Relaxed crystal structures

AcB3O6 (C2/c), relaxed in r2SCAN:
{"group": "C2/c", "cell": {"a": 10.146, "b": 8.325, "c": 6.691, "beta": 127.66}, "sites": [["Ac", "4e", 0, 0.1998, 0.25], ["B", "4e", 0, 0.7773, 0.25], ["B", "8f", 0.2274, 0.426, 0.0754], ["O", "8f", 0.1039, 0.3114, 0.9863], ["O", "8f", 0.1069, 0.1181, 0.7213], ["O", "8f", 0.202, 0.4239, 0.4906]]}

Sc3GaO6 (R-3), relaxed in PBE0:
{"group": "R-3", "cell": {"a": 8.759, "c": 10.228}, "sites": [["Sc", "18f", 0.0421, 0.2673, 0.2058], ["Ga", "3a", 0, 0, 0], ["Ga", "3b", 0, 0, 0.5], ["O", "18f", 0.0256, 0.2083, 0.4007], ["O", "18f", 0.1867, 0.1595, 0.1212]]}

Sc3AlO6 (R-3), relaxed in PBE0:
{"group": "R-3", "cell": {"a": 8.667, "c": 10.094}, "sites": [["Sc", "18f", 0.0423, 0.2679, 0.205], ["Al", "3a", 0, 0, 0], ["Al", "3b", 0, 0, 0.5], ["O", "18f", 0.0266, 0.2026, 0.4012], ["O", "18f", 0.1847, 0.1577, 0.116]]}
